Relaxed structures: R-3m Ca2PI(10-14) on R-3m BaSiF6(11-20)

3 cells of Ca2PI(10-14) on 4 of BaSiF6(11-20), with [3-2-1-1] along [1-10-4]; the film is strained by +3.8% and −3.8% in the plane and −0.1% along its normal. The learned potential PET-MAD placed the film on the substrate, for up to three pairs of terminations. DFT then relaxed up to 6 Å on each side of the interface, with the rest of the substrate held and the rest of the film rigid, and the same atoms of each slab alone.

The interface (24 Ba, 36 Ca, 144 F, 18 I, 18 P and 24 Si atoms), relaxed in r2SCAN+rVV10:
264
Lattice="8.1206 6.0493 0 -10.7686 6.0493 0 0 0 51.84" pbc="T T F"
F -9.46 5.421 6.759
F -4.737 5.421 6.759
F -0.015 5.421 6.759
F 4.707 5.421 6.759
F -7.36 6.674 6.754
F -2.638 6.674 6.754
F 2.085 6.674 6.754
F 6.807 6.674 6.754
F 1.574 1.524 7.914
F -7.617 4.521 7.911
F -2.895 4.521 7.911
F 1.827 4.521 7.911
Si -8.406 6.047 7.887
Si -3.684 6.047 7.887
Si 1.039 6.047 7.887
Si 5.761 6.047 7.887
F -4.472 7.573 7.914
F 0.25 7.573 7.914
F 4.972 7.573 7.914
F -4.219 10.57 7.911
Ba -5.382 3.023 8.035
Ba -0.66 3.023 8.035
Ba -6.706 9.073 8.035
Ba -1.984 9.073 8.035
F -9.451 5.48 9.126
F -4.729 5.48 9.126
F -0.006 5.48 9.126
F 4.716 5.48 9.126
F -7.353 6.616 9.12
F -2.631 6.616 9.12
F 2.092 6.616 9.12
F 6.814 6.616 9.12
F -4.106 2.49 10.381
F 0.616 2.49 10.381
F -1.941 3.558 10.381
F 2.782 3.558 10.381
F -5.43 8.54 10.381
F -0.708 8.54 10.381
F -3.265 9.608 10.381
F 1.458 9.608 10.381
Ba -10.768 6.048 11.521
Ba -6.045 6.048 11.521
Ba -1.323 6.048 11.521
Ba 3.399 6.048 11.521
F -2.32 1.486 11.567
Si -3.023 3.024 11.577
Si 1.7 3.024 11.577
F -3.724 4.563 11.566
F 0.998 4.563 11.566
F 5.72 4.563 11.566
F -8.366 7.535 11.567
F -3.644 7.535 11.567
F 1.079 7.536 11.567
Si -4.347 9.074 11.577
Si 0.376 9.074 11.577
F -0.326 10.612 11.566
F -4.11 2.489 12.756
F 0.612 2.489 12.756
F -1.936 3.56 12.756
F 2.786 3.56 12.756
F -5.435 8.538 12.756
F -0.712 8.538 12.756
F -3.26 9.61 12.756
F 1.462 9.61 12.756
F -9.495 5.514 13.946
F -4.772 5.514 13.946
F -0.05 5.514 13.946
F 4.672 5.514 13.946
F -7.32 6.585 13.946
F -2.598 6.585 13.946
F 2.124 6.585 13.946
F 6.847 6.585 13.946
F 1.655 1.543 15.134
Ba -5.384 3.025 15.134
Ba -0.662 3.025 15.134
Ba 4.06 3.025 15.134
F -7.702 4.506 15.134
F -2.979 4.506 15.134
F 1.743 4.506 15.134
Si -8.408 6.049 15.134
Si -3.685 6.049 15.134
Si 1.037 6.049 15.134
Si 5.759 6.049 15.134
F -4.391 7.592 15.134
F 0.331 7.592 15.134
F 5.054 7.592 15.134
Ba -1.986 9.074 15.134
F -4.303 10.556 15.134
F -9.495 5.514 16.321
F -4.772 5.514 16.321
F -0.05 5.514 16.321
F 4.672 5.514 16.321
F -7.32 6.585 16.321
F -2.598 6.585 16.321
F 2.124 6.585 16.321
F 6.847 6.585 16.321
F -4.11 2.489 17.512
F 0.612 2.489 17.512
F -1.936 3.56 17.512
F 2.786 3.56 17.512
F -5.435 8.538 17.512
F -0.712 8.538 17.512
F -3.26 9.61 17.512
F 1.462 9.61 17.512
Ba 0 0 18.699
F -2.317 1.482 18.699
Si -3.023 3.025 18.699
Si 1.699 3.025 18.699
F -3.729 4.568 18.699
F 0.993 4.568 18.699
F 5.715 4.568 18.699
Ba -6.046 6.049 18.699
Ba -1.324 6.049 18.699
Ba 3.398 6.049 18.699
F -8.364 7.531 18.699
F -3.641 7.531 18.699
F 1.081 7.531 18.699
Si -4.347 9.074 18.699
Si 0.375 9.074 18.699
F -0.331 10.617 18.699
F -4.11 2.489 19.887
F 0.612 2.489 19.887
F -1.936 3.56 19.887
F 2.786 3.56 19.887
F -5.435 8.538 19.887
F -0.712 8.538 19.887
F -3.26 9.61 19.887
F 1.462 9.61 19.887
F -9.495 5.514 21.077
F -4.772 5.514 21.077
F -0.05 5.514 21.077
F 4.672 5.514 21.077
F -7.32 6.585 21.077
F -2.598 6.585 21.077
F 2.124 6.585 21.077
F 6.847 6.585 21.077
F 1.646 1.584 22.184
Ba -0.683 3.059 22.243
F -4.395 7.633 22.18
F 0.314 7.62 22.171
F 5.036 7.644 22.167
Ba -1.975 9.103 22.249
Ba -5.413 3.066 22.323
Ba 4.047 3.059 22.285
F -7.717 4.556 22.338
F -2.993 4.56 22.349
F 1.729 4.556 22.331
Si -8.425 6.097 22.26
Si -3.713 6.093 22.265
Si 1.019 6.091 22.259
Si 5.722 6.103 22.261
F -4.324 10.616 22.353
F -9.566 5.592 23.404
F -0.114 5.578 23.425
F 4.583 5.627 23.413
F 6.783 6.69 23.45
F -4.807 5.603 23.452
F -7.382 6.656 23.466
F -2.646 6.674 23.469
F 2.041 6.66 23.479
F 0.748 2.53 24.488
F -5.251 8.489 24.529
F -0.369 8.508 24.502
F -3.985 2.486 24.561
F -3.051 9.501 24.745
F 2.888 3.544 24.846
F -1.85 3.572 24.806
F 1.661 9.672 25.012
F 5.813 4.664 25.498
F -0.41 10.668 25.628
Ba 0.003 0.047 25.714
Ba -1.309 6.107 25.745
Si 1.615 3.026 25.849
F -3.763 4.577 25.827
F 0.96 4.604 25.776
Si -4.336 9.153 25.773
F -2.306 1.471 25.95
Si -3.064 3.02 25.855
F -8.436 7.518 25.938
Si 0.327 9.154 25.917
Ba 3.424 5.978 25.985
Ba -6.081 6.158 26.066
F -3.682 7.606 26.102
F 1.089 7.64 26.224
F -1.013 8.588 26.724
F 0.355 2.493 26.79
F -5.594 8.87 26.822
F -4.227 2.411 26.9
F -3.459 9.835 27.079
F -2.155 3.521 27.181
F 2.478 3.506 27.209
F 0.988 9.848 27.313
Ca -2.784 2.02 29.128
Ca -4.628 9.753 29.142
P 4.03 5.564 29.299
I 0.329 0.348 29.359
I -0.424 4.638 29.529
P -5.961 7.3 29.456
Ca 2.563 3.055 29.58
P -4.928 3.499 29.84
Ca -7.337 4.869 29.814
Ca -3.637 5.851 29.78
I -1.519 8.413 29.758
Ca 1.728 7.163 29.881
Ca 3.794 5.408 32.274
Ca -6.199 7.393 32.34
P 2.329 2.986 32.522
I -2.115 1.966 32.571
Ca -5.249 3.384 32.563
I -4.01 10.016 32.561
P -7.6 4.974 32.651
P 1.476 6.989 32.664
Ca 0.036 4.569 32.842
I -3.067 6.002 32.803
Ca -9.892 6.599 32.833
Ca -0.87 8.594 32.891
Ca 2.105 2.913 35.468
Ca -7.782 4.929 35.468
Ca 1.222 6.946 35.468
I -4.715 3.507 35.706
P -0.213 4.515 35.707
I 4.288 5.524 35.706
P -10.098 6.532 35.707
I -5.597 7.54 35.706
P -1.095 8.548 35.707
Ca -1.648 2.084 35.941
Ca -2.531 6.117 35.941
Ca -3.414 10.15 35.941
Ca 0.449 0.427 38.55
Ca -0.434 4.46 38.55
Ca -1.316 8.493 38.55
P -1.868 2.029 38.789
I 2.633 3.038 38.788
I -7.253 5.054 38.788
P -2.751 6.062 38.789
I 1.751 7.071 38.788
P -3.633 10.095 38.789
Ca -4.186 3.631 39.024
Ca 4.817 5.648 39.024
Ca -5.069 7.664 39.024
Ca -2.096 1.974 41.657
Ca -2.979 6.007 41.657
Ca -3.862 10.04 41.657
I 0.073 4.582 41.816
I -9.813 6.599 41.816
I -0.81 8.615 41.816
P -4.407 3.578 41.851
P 4.597 5.595 41.851
P -5.289 7.611 41.851
Ca 3.158 3.163 42.059
Ca -6.729 5.179 42.059
Ca 2.275 7.196 42.059
Ca -4.691 3.511 44.683
Ca 4.312 5.527 44.683
Ca -5.574 7.544 44.683
P 2.881 3.098 44.887
P -7.005 5.114 44.887
P 1.999 7.131 44.887
I -1.552 2.106 45.025
Ca 0.677 4.727 44.977
I -2.435 6.139 45.025
Ca -9.208 6.743 44.977
Ca -0.205 8.76 44.977
I -3.318 10.172 45.025

The strained slab of R-3m Ca2PI(10-14) alone (36 Ca, 18 I and 18 P atoms), relaxed in r2SCAN+rVV10:
72
Lattice="8.1206 6.0493 0 -10.7686 6.0493 0 0 0 28.8" pbc="T T F"
I 0.332 0.364 6.621
I -0.559 4.397 6.623
I -1.427 8.433 6.623
Ca -2.781 1.774 6.678
Ca -3.663 5.807 6.68
Ca -4.549 9.842 6.676
P -4.985 3.403 6.761
P 4.017 5.42 6.759
P -5.867 7.436 6.762
Ca 2.59 2.99 6.965
Ca -7.295 5.007 6.966
Ca 1.706 7.027 6.965
Ca -5.264 3.336 9.591
Ca 3.737 5.355 9.589
Ca -6.147 7.37 9.591
I -2.181 1.918 9.838
P 2.3 2.921 9.796
P -7.584 4.938 9.796
I -3.062 5.952 9.838
P 1.417 6.954 9.796
I -3.943 9.985 9.836
Ca -0.01 4.526 9.991
Ca -9.895 6.541 9.991
Ca -0.893 8.559 9.989
Ca 2.079 2.867 12.622
Ca -7.807 4.884 12.622
Ca 1.196 6.9 12.622
I -4.74 3.462 12.86
P -0.238 4.47 12.861
I 4.263 5.478 12.86
P -10.124 6.486 12.861
I -5.623 7.495 12.86
P -1.121 8.502 12.861
Ca -1.674 2.039 13.096
Ca -2.557 6.072 13.096
Ca -3.439 10.105 13.096
Ca 0.424 0.381 15.705
Ca -0.459 4.414 15.705
Ca -1.342 8.447 15.705
P -1.893 1.984 15.944
I 2.608 2.992 15.943
I -7.278 5.009 15.943
P -2.776 6.016 15.944
I 1.725 7.025 15.943
P -3.659 10.049 15.944
Ca -4.212 3.586 16.178
Ca 4.791 5.602 16.178
Ca -5.095 7.619 16.178
Ca -2.122 1.928 18.811
Ca -3.005 5.961 18.811
Ca -3.887 9.994 18.811
P -4.432 3.533 19.006
I 0.048 4.537 18.971
P 4.571 5.549 19.006
I -9.838 6.553 18.971
P -5.315 7.566 19.006
I -0.835 8.57 18.971
Ca 3.132 3.118 19.214
Ca -6.754 5.134 19.214
Ca 2.249 7.15 19.214
Ca -4.717 3.465 21.837
Ca 4.286 5.482 21.837
Ca -5.6 7.498 21.837
P 2.856 3.052 22.042
P -7.03 5.069 22.042
P 1.973 7.085 22.042
Ca 0.652 4.681 22.131
Ca -9.234 6.698 22.131
Ca -0.231 8.714 22.131
I -1.578 2.061 22.179
I -2.461 6.094 22.179
I -3.343 10.127 22.179
